Relaxed structures: amorphous SiO2/HfO2 with an oxide layer of 75% Tc and 25% In

Each slab has the added oxide between SiO2 below and HfO2 above. Learned potentials melted, quenched and relaxed it. DFT then relaxed only its middle, for up to 12 steps.

A slab (Hf24In2O120Si24Tc6), relaxed in r2SCAN:
176
Lattice="10.5 0 0 0 10.5 0 0 0 31" pbc="T T F"
O 1.002 2.716 5.024
O 2.278 7.878 5.046
O 2.104 0.169 5.087
O 9.487 4.816 5.141
O 1.642 5.239 5.153
O 3.65 2.209 5.289
O 10.461 9.365 5.348
Si 2.14 1.703 5.639
Si 0.465 4.179 5.566
Si 1.547 9.244 5.628
O 4.192 6.049 5.731
O 9.032 7.354 5.732
O 7.857 9.764 5.695
O 6.905 5.936 5.789
Si 2.596 6.413 5.751
O 5.622 3.816 5.888
Si 8.516 5.862 6.002
O 6.033 1.217 6.061
Si 4.952 2.414 6.237
Si 9.152 8.893 6.16
Si 5.515 5.344 6.404
Si 6.982 0.121 6.763
O 0.287 3.91 7.156
O 1.738 9.137 7.231
O 2.01 1.713 7.275
O 2.138 6.531 7.306
O 8.753 5.523 7.566
O 6.092 9.52 7.593
O 8.085 0.843 7.746
O 4.447 2.524 7.787
O 9.304 9.105 7.795
O 5.449 5.414 8.04
Si 2.284 7.912 8.128
O 3.814 0.083 8.155
Si 3.244 1.565 8.317
Si 9.769 4.477 8.256
O 3.886 8.082 8.377
Si 4.805 9.402 8.564
Si 8.958 10.373 8.792
O 8.91 3.348 9.034
O 0.13 5.319 9.321
O 1.428 7.823 9.456
O 10.347 0.254 9.615
O 2.828 2.107 9.739
Si 5.451 5.219 9.675
O 7.9 10.233 10.049
O 4.144 4.371 10.172
O 6.84 4.531 10.194
O 5.094 9.281 10.155
O 5.34 6.651 10.448
Si 8.181 3.646 10.467
Si 3.025 3.356 10.757
Si 0.318 5.008 10.89
O 1.568 3.996 11.029
O 7.73 2.232 11.102
Si 1.512 7.749 11.06
Si 4.693 7.98 11.093
Si 0.258 0.027 11.222
Si 7.931 0.65 11.41
O 9.364 4.384 11.363
O 3.102 7.807 11.402
O 0.794 6.393 11.597
O 0.621 8.987 11.568
O 1.564 0.846 11.697
O 9.414 0.44 12.052
O 3.472 2.651 12.14
O 6.738 0.212 12.414
O 5.377 8.413 12.513
O 4.026 0.175 12.659
Si 2.796 1.263 12.692
Si 5.427 9.959 12.978
O 9.602 6.097 13.888
O 2.251 1.46 14.169
O 1.674 4.834 14.199
O 1.306 7.668 14.439
Tc 0.575 6.17 14.698
O 5.601 9.961 14.657
O 4.254 3.94 15.242
In 2.071 3.108 15.283
O 6.716 1.889 15.506
O 10.324 3.023 15.483
Tc 5.658 0.698 15.992
O 5.808 6.15 16.012
O 4.154 1.434 16.14
O 0.26 5.96 16.351
O 3.022 9.447 16.431
O 8.324 9.503 16.374
O 8.185 4.578 16.549
Tc 4.664 5.039 16.518
Tc 9.339 3.402 16.864
O 3.24 5.851 16.911
O 8.535 2.017 17.371
O 6.006 0.125 17.583
Tc 8.34 8.856 17.917
O 0.294 0.448 18.004
In 2.321 2.416 18.015
O 5.201 4.136 17.956
Tc 2.917 8.98 18.027
O 9.703 7.822 18.13
O 10.465 3.861 18.155
O 6.976 7.888 18.203
O 1.658 7.874 18.312
O 4.35 7.987 18.258
O 1.684 0.268 18.391
O 8.513 9.993 19.274
O 3.474 9.939 19.546
O 3.874 2.315 19.672
O 1.28 2.394 19.925
O 6.552 5.742 19.92
O 9.303 5.725 19.939
O 4.06 5.758 19.917
O 6.415 2.278 19.993
O 9.249 2.363 19.996
O 1.33 5.688 19.979
Hf 0.111 7.316 20.05
Hf 10.448 0.685 20.069
Hf 5.232 4.053 20.131
Hf 5.324 7.382 20.071
O 6.07 9.348 20.161
Hf 5.16 0.661 20.261
Hf 10.41 4.054 20.308
O 0.715 9.272 20.287
O 8.944 7.777 21.238
O 3.71 7.777 21.317
Hf 2.687 5.821 21.436
Hf 7.886 5.819 21.426
Hf 2.623 2.339 21.48
Hf 7.85 2.314 21.453
Hf 2.408 9.377 21.46
Hf 7.698 9.366 21.455
O 8.97 0.442 21.568
O 3.797 4.006 21.642
O 3.764 0.577 21.711
O 8.983 4.073 21.792
O 6.445 0.625 21.927
O 1.223 0.678 21.86
O 1.253 4.035 21.932
O 6.474 4.079 21.861
O 1.256 7.461 21.893
O 6.47 7.488 21.886
O 2.372 2.324 23.569
O 7.619 2.319 23.557
O 2.376 5.821 23.576
O 7.622 5.826 23.56
O 2.373 9.316 23.569
O 7.621 9.318 23.564
O 5.093 2.312 23.758
O 10.348 2.322 23.759
O 5.098 5.815 23.766
O 10.349 5.819 23.763
O 5.096 9.312 23.764
O 10.347 9.32 23.757
Hf 0.964 0.569 24.049
Hf 6.21 0.565 24.047
Hf 6.209 4.064 24.041
Hf 0.966 4.07 24.058
Hf 0.967 7.569 24.054
Hf 6.215 7.565 24.052
Hf 8.876 2.319 25.143
Hf 8.876 5.819 25.146
Hf 8.879 9.319 25.146
Hf 3.628 2.311 25.154
Hf 3.631 5.812 25.159
Hf 3.628 9.311 25.155
O 2.337 0.568 25.52
O 7.584 0.575 25.515
O 2.337 4.064 25.533
O 7.584 4.071 25.509
O 2.336 7.571 25.531
O 7.586 7.57 25.525
O 4.779 0.561 25.579
O 10.025 0.569 25.572
O 4.78 4.059 25.576
O 10.024 4.068 25.579
O 4.78 7.561 25.582
O 10.026 7.571 25.573

A slab (Hf24In2O120Si24Tc6), relaxed in r2SCAN:
176
Lattice="10.5 0 0 0 10.5 0 0 0 32" pbc="T T F"
O 3.56 4.599 5.429
O 1.228 3.155 5.632
O 6.222 5.467 5.683
O 5.62 2.829 5.756
O 1.014 5.761 5.782
O 0.452 0.403 6.027
O 6.392 0.08 6.14
Si 5.069 4.354 6.076
Si 2.032 4.522 6.081
O 8.871 6.285 6.097
O 6.923 8.059 6.205
O 0.21 8.219 6.287
Si 7.275 6.494 6.438
Si 0.953 1.858 6.593
Si 10.4 6.647 6.583
Si 6.131 1.59 6.707
Si 7.186 9.444 7.019
Si 10.399 9.663 6.96
O 8.786 9.761 7.13
O 2.431 1.623 7.203
O 7.603 1.926 7.267
O 10.278 2.245 7.647
O 4.848 4.446 7.683
O 2.263 4.556 7.693
O 5.017 1.381 7.861
O 8.531 4.134 8.022
O 7.056 6.276 8.03
Si 8.781 2.547 8.154
O 0.083 6.417 8.194
Si 3.51 1.493 8.395
O 0.661 9.747 8.405
O 6.623 9.384 8.554
Si 3.548 4.322 8.652
Si 7.683 5.137 8.961
O 3.064 0.186 9.204
O 3.448 2.837 9.299
O 8.589 2.019 9.658
Si 10.301 6.198 9.733
Si 1.594 10.174 9.71
O 6.571 4.415 9.862
O 3.684 5.334 9.877
O 8.793 5.685 9.978
O 0.918 5.143 10.182
Si 6.568 9.297 10.18
O 0.898 0.826 10.606
O 1.952 8.968 10.746
O 7.005 0.245 10.799
O 10.352 7.415 10.796
O 7.484 8.057 10.757
O 5.086 8.908 10.752
Si 7.98 1.52 11.07
O 0.264 3.067 11.387
Si 6.552 4.246 11.478
Si 3.787 5.161 11.487
Si 0.918 4.475 11.657
O 7.236 2.801 11.793
O 5.002 4.182 11.922
O 9.201 1.038 12.019
Si 0.265 1.546 11.959
O 4.067 6.666 11.972
O 2.459 4.521 12.147
O 7.171 5.616 12.122
Si 4.708 8.136 12.141
Si 7.413 7.233 12.18
Si 10.305 7.019 12.381
Si 1.959 8.955 12.373
O 10.481 5.42 12.603
O 8.841 7.474 12.944
O 3.512 8.948 12.89
O 1.153 10.224 12.937
O 1.122 7.707 13.014
O 6.126 7.914 12.951
O 0.664 2.079 13.484
O 5.459 0.745 13.714
O 4.191 3.054 14.501
In 0.816 0.561 14.739
Tc 5.437 1.973 14.86
O 6.933 2.754 14.936
O 9.763 10.026 15.687
O 8.503 7.571 15.76
O 6.936 9.74 15.839
O 5.96 5.328 15.934
O 2.523 10.37 15.862
Tc 8.408 9.123 16.335
O 3.255 5.311 16.383
O 5.043 1.349 16.564
O 0.906 7.168 16.868
O 0.086 1.818 16.983
Tc 4.769 5.369 17.117
O 8.036 1.275 17.349
Tc 2.872 0.017 17.567
O 9.148 6.081 17.814
O 2.721 1.647 17.89
O 4.922 6.813 17.994
Tc 0.273 6.308 18.149
O 8.504 9.048 18.123
O 4.386 9.846 18.12
In 6.109 1.562 18.242
Tc 9.42 2.031 18.197
O 4.973 3.933 18.245
O 1.127 4.783 18.289
O 1.539 9.675 18.297
O 8.756 3.625 18.36
O 0.166 2.283 19.636
O 0.409 7.358 19.616
O 8.704 1.049 19.654
O 6.298 0.216 19.906
O 6.53 2.79 19.934
O 3.134 2.839 20.145
O 3.109 5.308 20.141
O 3.167 8.037 20.104
O 6.507 8.211 20.105
Hf 8.156 9.46 20.138
O 3.086 0.096 20.215
O 6.593 5.345 20.189
O 10.029 4.987 20.301
Hf 1.464 4.001 20.359
Hf 4.791 4.072 20.382
Hf 8.185 4.13 20.445
Hf 4.78 9.247 20.433
Hf 1.516 9.219 20.464
O 10.151 9.868 20.45
O 8.566 7.784 21.362
Hf 10.071 1.23 21.482
Hf 6.579 1.456 21.627
Hf 10.167 6.57 21.646
Hf 3.137 6.667 21.639
Hf 6.632 6.781 21.606
Hf 3.061 1.487 21.666
O 8.413 2.614 21.741
O 1.221 2.547 21.805
O 4.897 2.601 21.872
O 1.324 7.795 21.923
O 4.861 7.837 21.94
O 8.166 0.03 22.001
O 4.895 0.042 22.07
O 1.389 0.065 22.09
O 1.401 5.252 22.051
O 4.85 5.324 22.063
O 8.306 5.364 22.116
O 3.088 1.192 23.743
O 6.591 1.196 23.74
O 10.082 1.199 23.744
O 3.104 6.441 23.736
O 6.598 6.445 23.736
O 10.09 6.446 23.742
O 3.096 3.914 23.935
O 6.597 3.917 23.938
O 10.096 3.92 23.945
O 3.093 9.166 23.932
O 6.597 9.169 23.931
O 10.095 9.168 23.934
Hf 1.349 5.03 24.225
Hf 4.848 5.032 24.222
Hf 8.345 5.036 24.228
Hf 1.344 10.282 24.225
Hf 4.845 10.283 24.22
Hf 8.345 10.288 24.223
Hf 3.094 2.446 25.328
Hf 6.593 2.446 25.328
Hf 10.092 2.447 25.332
Hf 3.099 7.694 25.32
Hf 6.597 7.697 25.32
Hf 10.096 7.699 25.325
O 1.338 1.15 25.698
O 4.843 1.152 25.695
O 8.338 1.154 25.701
O 1.353 6.401 25.692
O 4.852 6.403 25.693
O 8.342 6.405 25.7
O 4.846 8.845 25.745
O 8.348 8.848 25.748
O 1.348 3.592 25.758
O 4.842 3.596 25.753
O 8.343 3.597 25.757
O 1.346 8.841 25.751

A slab (Hf24In2O120Si24Tc6), relaxed in r2SCAN:
176
Lattice="10.5 0 0 0 10.5 0 0 0 32" pbc="T T F"
O 8.038 7.598 5.485
O 9.515 9.741 5.508
O 1.297 8.131 5.571
O 1.598 0.231 5.735
O 1.614 5.299 5.688
O 8.597 4.931 5.871
O 2.584 2.646 5.985
O 6.602 9.758 5.964
Si 8.099 9.102 6.115
Si 0.568 9.525 6.068
O 4.185 0.449 6.446
Si 8.619 6.443 6.449
Si 1.216 6.733 6.412
O 0.085 3.268 6.483
Si 1.607 3.85 6.493
Si 2.69 1.112 6.568
Si 9.147 3.828 6.947
O 10.165 6.702 6.851
O 7.977 2.748 7.112
Si 5.559 10.349 7.104
O 2.138 6.81 7.747
O 8.351 9.051 7.727
O 0.426 9.484 7.695
O 7.773 6.522 7.822
O 6.371 1.012 7.851
O 2.039 4.202 8.011
O 2.243 1.185 8.137
O 9.152 0.88 8.312
Si 7.746 1.691 8.308
O 5.19 9.317 8.336
O 9.245 4.48 8.455
Si 9.56 9.828 8.482
Si 2.451 5.575 8.759
Si 8.066 5.465 9.002
O 4.051 5.562 9.005
O 6.657 4.666 9.082
Si 2.603 1.113 9.702
O 4.139 0.661 9.87
O 7.512 2.051 9.88
Si 5.3 5.032 9.862
Si 4.974 9.769 9.898
O 9.69 9.447 10.021
O 1.531 5.688 10.079
O 8.528 6.169 10.359
O 2.357 2.522 10.473
O 1.767 10.494 10.533
O 4.894 3.697 10.663
O 4.236 8.574 10.72
O 6.335 10.251 10.653
O 5.702 6.191 10.909
Si 7.119 1.102 11.147
Si 9.372 9.659 11.593
Si 1.371 5.75 11.687
O 8.454 0.476 11.841
Si 8.821 6.693 11.86
O 8.68 8.286 12.037
Si 2.334 2.772 12.088
O 2.512 6.846 12.114
O 6.307 2.062 12.189
Si 5.209 3.269 12.195
O 10.36 6.188 12.157
Si 3.642 8.033 12.155
Si 1.68 10.382 12.165
O 1.659 4.25 12.308
Si 5.949 6.144 12.51
O 0.223 9.771 12.475
O 1.671 1.42 12.736
O 2.859 9.377 12.732
O 3.805 2.739 12.774
O 7.558 6.231 12.8
O 5.596 4.626 13.011
O 4.921 7.359 12.996
O 8.636 1.959 14.707
O 3.225 5.032 14.913
O 0.964 6.612 15.092
O 0.781 3.894 15.278
O 8.648 9.861 15.555
Tc 1.733 5.23 15.653
O 6.255 3.296 15.83
O 0.388 0.928 15.908
Tc 9.205 0.907 15.879
O 3.501 7.397 16.43
O 8.851 6.886 16.595
O 5.867 5.971 16.689
O 2.558 9.996 16.672
O 5.821 8.705 17.182
O 5.172 1.273 17.264
Tc 5.518 2.915 17.27
Tc 4.944 7.267 17.296
O 8.581 1.435 17.544
O 4.035 3.786 17.515
O 1.831 5.21 17.509
O 8.763 4.341 17.691
Tc 8.811 6.054 18.027
Tc 2.424 0.09 18.214
O 2.56 1.842 18.221
O 6.532 3.262 18.721
Hf 2.228 3.824 18.83
O 10.261 6.437 18.949
O 7.47 6.551 18.949
O 0.861 10.175 18.89
O 4.521 6.941 19.014
Hf 8.66 2.663 19.088
O 0.327 3.094 19.071
O 3.654 9.859 19.151
O 3.715 4.13 20.273
O 8.964 4.153 20.512
O 9.567 1.404 20.603
O 7.069 1.633 20.552
O 4.415 1.431 20.692
O 1.355 4.896 20.681
In 5.724 6.765 20.696
O 9.608 8.493 20.732
O 6.733 8.581 20.697
O 1.631 8.399 20.785
In 5.683 10.322 20.826
O 1.594 1.434 20.942
O 6.452 4.891 20.941
Hf 0.338 6.817 20.931
Hf 5.509 3.121 21.006
Hf 0.339 10.153 21.053
Hf 0.257 3.088 21.203
O 4.003 6.65 21.913
Hf 2.924 4.834 22.154
Hf 8.046 4.839 22.245
O 9.331 6.46 22.164
Hf 8.153 8.433 22.214
O 4.08 9.921 22.176
Hf 3.07 1.34 22.265
Hf 8.224 1.395 22.3
Hf 2.91 8.327 22.322
O 9.395 10.197 22.502
O 4.155 3.186 22.557
O 6.806 3.061 22.698
O 9.385 3.091 22.694
O 1.636 3.232 22.725
O 1.559 6.598 22.693
O 6.901 6.726 22.707
O 1.598 10.11 22.726
O 6.883 10.233 22.694
O 2.748 1.392 24.373
O 7.999 1.392 24.377
O 2.746 4.892 24.375
O 7.998 4.892 24.379
O 2.749 8.392 24.372
O 8 8.391 24.378
O 0.22 1.392 24.566
O 5.471 1.392 24.57
O 0.218 4.893 24.57
O 5.468 4.89 24.569
O 0.22 8.393 24.569
O 5.473 8.391 24.569
Hf 1.334 3.143 24.856
Hf 6.586 3.142 24.862
Hf 1.334 6.644 24.856
Hf 6.585 6.64 24.86
Hf 1.336 10.142 24.854
Hf 6.587 10.142 24.859
Hf 3.999 1.39 25.959
Hf 9.251 1.391 25.96
Hf 3.997 4.89 25.96
Hf 9.249 4.891 25.963
Hf 3.999 8.391 25.956
Hf 9.249 8.392 25.962
O 2.703 3.144 26.331
O 7.955 3.144 26.337
O 2.702 6.646 26.33
O 7.953 6.643 26.335
O 2.704 10.145 26.329
O 7.954 10.145 26.334
O 5.145 3.141 26.386
O 10.397 3.14 26.383
O 5.144 6.64 26.382
O 10.396 6.642 26.384
O 5.145 10.14 26.382
O 10.397 10.142 26.382

A slab (Hf24In2O120Si24Tc6), relaxed in r2SCAN:
176
Lattice="10.5 0 0 0 10.5 0 0 0 32" pbc="T T F"
O 3.55 8.438 5.404
O 6.117 7.909 5.465
O 8.722 7.001 5.636
O 0.806 8.001 5.598
O 2.307 5.9 5.845
Si 2.321 7.546 6.026
O 5.354 0.035 6.063
O 6.654 5.325 6.106
Si 4.986 8.916 6.09
Si 7.18 6.887 6.196
O 6.625 2.439 6.467
Si 10.06 7.42 6.502
O 7.717 10.283 6.931
Si 6.469 0.862 6.988
O 0.992 3.598 7.039
Si 6.401 3.985 7.048
Si 1.484 5.181 7.093
O 0.138 6.085 7.263
O 4.889 4.062 7.618
O 2.421 7.739 7.641
O 9.618 8.591 7.554
O 7.299 7.582 7.681
O 4.834 8.659 7.697
Si 8.091 9.01 7.919
O 7.447 4.266 8.248
O 2.571 5.163 8.319
Si 1.266 2.675 8.373
O 0.709 1.144 8.486
Si 3.432 8.661 8.491
O 2.777 10.134 8.483
O 6.251 1.048 8.612
O 2.889 2.609 8.565
Si 3.678 4.028 8.685
Si 1.54 0.099 9.415
O 7.76 9.513 9.415
O 0.666 3.466 9.649
Si 7.484 4.824 9.762
Si 6.861 0.262 9.931
O 8.853 5.629 9.935
O 0.645 9.342 9.884
O 3.675 8.115 9.95
O 4.091 4.196 10.219
O 6.182 5.677 10.25
O 2.073 0.736 10.804
O 7.532 3.55 10.761
O 5.626 10.284 10.848
O 7.843 1.062 10.957
Si 4.932 5.162 11.199
O 9.783 7.581 11.241
Si 0.629 3.577 11.256
Si 0.453 8.641 11.336
Si 9.484 6.016 11.391
Si 3.364 7.814 11.492
Si 8.285 2.453 11.624
O 0.34 5.117 11.617
O 9.887 2.609 11.715
O 4.05 6.399 11.77
O 1.788 7.835 11.775
O 1.957 3.005 12.009
Si 2.454 1.465 12.201
Si 4.89 10.316 12.283
O 4.047 1.192 12.429
O 3.979 8.998 12.402
O 0.051 9.745 12.433
O 5.417 4.377 12.501
O 8.488 5.753 12.584
O 7.837 2.626 13.235
O 1.738 0.83 13.511
In 6.802 5.324 13.549
O 5.967 10.144 13.516
Si 0.47 10.381 13.853
O 8.416 9.077 13.979
O 6.102 7.358 14.091
O 9.701 0.947 14.194
Tc 6.849 8.874 14.534
Tc 8.989 2.507 14.703
O 10.023 3.804 14.698
O 0.609 9.385 15.069
O 7.585 4.78 15.287
O 8.223 7.365 15.857
O 8.044 2.317 16.056
O 6.633 9.453 16.084
O 0.156 2 16.424
Si 7.79 5.9 16.446
In 9.983 8.417 16.468
O 4.898 3.585 16.679
O 4.064 8.062 16.859
O 6.192 6.102 17.015
O 9.495 10.237 17.524
O 8.635 5.338 17.644
Tc 5.222 4.789 17.795
Tc 10.238 1.267 17.935
O 0.088 7.384 17.999
O 3.788 5.437 18.344
O 3.992 10.343 18.312
Tc 4.026 8.669 18.433
O 9.097 2.201 18.705
O 1.112 1.045 18.958
O 6.155 4.141 19.098
Hf 9.9 5.927 19.128
O 0.873 4.641 19.187
O 2.577 8.086 19.192
O 5.5 8.159 19.287
O 8.607 7.384 20.496
O 8.75 4.916 20.643
O 5.66 2.312 20.943
O 2.874 2.773 20.913
O 0.476 6.441 20.886
O 0.398 2.737 21.027
Hf 1.563 4.516 21.046
Hf 6.846 8.124 21.028
O 0.403 9.741 20.951
O 2.907 9.864 21.031
O 7.979 10.118 20.992
O 5.637 10.163 20.979
O 3.014 6.22 21.104
O 6.139 6.186 21.117
O 8.002 2.381 21.192
Hf 6.918 4.292 21.166
Hf 1.479 1.021 21.262
Hf 1.658 8.077 21.275
Tc 6.697 0.987 21.654
Hf 9.377 6.329 22.306
Hf 9.484 9.687 22.448
Hf 4.049 2.798 22.51
Hf 9.563 2.932 22.496
O 5.367 4.341 22.549
Hf 4.396 6.187 22.48
O 5.302 8.085 22.475
Hf 4.148 9.749 22.545
O 0.14 4.656 22.628
O 10.473 1.002 22.723
O 0.097 7.998 22.738
O 2.791 1.053 22.941
O 7.992 8.041 22.878
O 7.912 0.862 23.021
O 5.434 1.018 23.015
O 2.866 4.435 22.962
O 8.03 4.516 22.953
O 2.816 8.111 22.956
O 3.936 2.772 24.62
O 9.185 2.769 24.619
O 3.937 6.261 24.619
O 9.186 6.266 24.618
O 3.94 9.762 24.614
O 9.192 9.764 24.618
O 1.407 2.765 24.809
O 6.657 2.766 24.812
O 1.408 6.264 24.809
O 6.658 6.264 24.815
O 1.412 9.765 24.817
O 6.663 9.763 24.807
Hf 2.523 1.016 25.099
Hf 7.775 1.016 25.095
Hf 2.527 4.516 25.101
Hf 7.776 4.515 25.101
Hf 2.527 8.013 25.096
Hf 7.778 8.014 25.1
Hf 5.189 2.765 26.205
Hf 10.438 2.765 26.203
Hf 5.189 6.263 26.206
Hf 10.44 6.264 26.204
Hf 5.191 9.762 26.198
Hf 10.439 9.764 26.206
O 1.083 1.016 26.628
O 3.892 1.017 26.57
O 6.333 1.012 26.62
O 9.14 1.018 26.571
O 1.087 4.512 26.627
O 3.893 4.522 26.579
O 6.337 4.511 26.63
O 9.144 4.522 26.576
O 1.088 8.012 26.626
O 3.896 8.015 26.569
O 6.338 8.016 26.627
O 9.146 8.017 26.576

A slab (Hf24In2O120Si24Tc6), relaxed in r2SCAN:
176
Lattice="10.5 0 0 0 10.5 0 0 0 32" pbc="T T F"
O 10.174 3.996 5.481
O 0.719 6.55 5.549
O 10.313 9.225 5.642
O 7.575 3.194 5.783
O 9.475 1.37 5.872
O 2.319 4.42 5.86
O 6.128 1.006 5.959
O 4.923 3.544 6.134
Si 0.816 5 6.114
Si 9.132 2.937 6.19
Si 0.765 8.012 6.253
O 2.261 8.677 6.313
O 4.152 6.164 6.402
Si 10.264 0.127 6.526
Si 6.217 2.586 6.46
O 5.412 8.695 6.536
Si 3.755 4.588 6.633
O 3.888 0.28 6.713
O 1.303 0.606 6.742
Si 5.433 10.312 6.854
Si 2.505 10.096 7.115
Si 4.936 7.294 7.278
O 0.504 5.069 7.712
O 6.242 6.45 7.726
O 9.269 3.171 7.794
O 0.287 7.834 7.797
O 9.679 10.195 7.989
O 6.409 2.52 8.086
O 8.171 8.088 8.147
O 3.454 4.271 8.196
O 6.099 10.469 8.336
Si 9.619 8.668 8.547
Si 9.75 4.507 8.579
O 4.032 7.667 8.583
O 8.523 5.543 8.705
Si 7.463 6.754 8.718
O 2.544 9.824 8.707
Si 6.594 1.3 9.147
Si 3.234 8.646 9.565
O 8.118 1.19 9.67
Si 3.351 3.994 9.781
O 2.788 2.52 10.069
O 10.167 4.139 10.079
O 6.826 7.052 10.165
O 9.726 8.662 10.172
O 2.117 7.763 10.291
O 2.353 5.121 10.389
O 5.663 1.436 10.453
O 4.793 4.247 10.547
O 4.191 9.321 10.664
O 0.094 6.438 11.11
Si 1.73 6.402 11.072
Si 8.742 1.342 11.173
O 10.248 0.801 11.28
In 1.414 1.937 11.392
O 8.651 2.902 11.627
Si 9.858 7.841 11.571
Si 9.822 4.016 11.681
Si 6.835 7.072 11.775
Si 6.067 1.278 12.017
Si 5.403 4.284 12.04
O 7.582 0.697 12.146
O 6.421 5.531 12.205
O 8.354 7.564 12.176
Si 4.538 9.223 12.241
O 0.695 3.579 12.355
O 5.693 8.067 12.38
O 5.899 2.819 12.579
O 2.21 6.581 12.611
O 5.098 0.18 12.715
O 0.409 8.488 12.659
O 9.143 5.077 12.761
O 3.143 8.969 13.039
O 4.12 4.557 13.085
O 2.735 1.989 13.182
Si 1.847 7.999 13.344
Tc 3.211 3.374 14.124
Tc 8.859 4.908 14.575
O 1.945 4.213 14.805
O 7.249 5.302 14.902
O 1.716 7.808 14.926
O 7.176 8.557 15.014
O 9.166 3.341 15.095
O 4.214 2.851 15.353
O 9.857 5.979 15.401
O 4.701 7.392 15.699
O 1.549 1.885 16.174
Tc 6.229 8.049 16.296
Hf 2.689 7.548 16.611
O 3.396 5.282 17.044
O 3.17 9.355 17.103
O 7.094 6.941 17.226
O 5.817 9.423 17.297
Tc 1.815 2.003 17.817
O 3.5 1.519 18.096
O 1.595 7.322 18.151
O 1.264 3.585 18.314
O 4.53 7.176 18.356
O 0.824 0.824 18.552
O 5.554 4.406 18.574
Tc 4.203 5.495 18.552
Hf 4.152 10.037 18.614
O 5.917 0.585 19.282
O 2.958 5.184 19.74
O 2.612 9.874 20.002
In 1.137 7.843 20.063
O 4.877 8.953 20.217
O 7.558 2.341 20.289
O 7.71 6.303 20.271
O 2.333 2.405 20.382
O 9.008 4.25 20.354
Hf 0.876 4.081 20.511
Hf 6.904 4.426 20.474
O 0.287 6.017 20.521
O 10.42 9.497 20.465
O 10.382 2.272 20.572
O 5.252 5.951 20.567
O 7.394 9.635 20.675
Hf 1.13 0.691 20.848
Tc 6.5 0.957 20.883
O 5.316 2.491 20.912
Hf 6.432 7.745 20.91
O 2.62 7.616 21.599
Hf 8.964 2.701 21.946
Hf 9.156 6.005 21.867
Hf 3.678 9.325 21.856
Hf 3.583 2.629 21.985
O 2.389 4.342 22
Hf 3.757 5.882 22.003
Hf 9.07 9.406 22.01
O 5.305 0.41 22.192
O 2.692 0.655 22.227
O 7.839 0.882 22.205
O 7.601 4.307 22.316
O 7.836 7.717 22.313
O 10.34 4.211 22.448
O 10.293 7.733 22.44
O 10.365 0.622 22.477
O 4.88 4.247 22.502
O 5.056 7.73 22.466
O 3.928 2.47 24.084
O 9.179 2.472 24.089
O 3.919 5.956 24.087
O 9.169 5.956 24.089
O 3.926 9.46 24.086
O 9.178 9.46 24.087
O 1.202 2.462 24.279
O 6.453 2.465 24.281
O 1.196 5.958 24.283
O 6.445 5.964 24.288
O 1.203 9.457 24.275
O 6.449 9.461 24.282
Hf 0.089 0.709 24.569
Hf 5.338 0.715 24.57
Hf 0.079 4.209 24.575
Hf 5.332 4.213 24.574
Hf 0.084 7.707 24.571
Hf 5.332 7.712 24.574
Hf 2.67 2.461 25.667
Hf 7.921 2.464 25.671
Hf 2.665 5.957 25.671
Hf 7.916 5.962 25.674
Hf 2.669 9.457 25.666
Hf 7.919 9.461 25.669
O 3.96 0.713 26.035
O 9.212 0.714 26.035
O 3.956 4.21 26.045
O 9.206 4.213 26.05
O 3.957 7.709 26.042
O 9.209 7.71 26.04
O 1.521 0.707 26.094
O 6.772 0.713 26.097
O 1.515 4.208 26.101
O 6.765 4.213 26.103
O 1.518 7.71 26.099
O 6.768 7.716 26.104
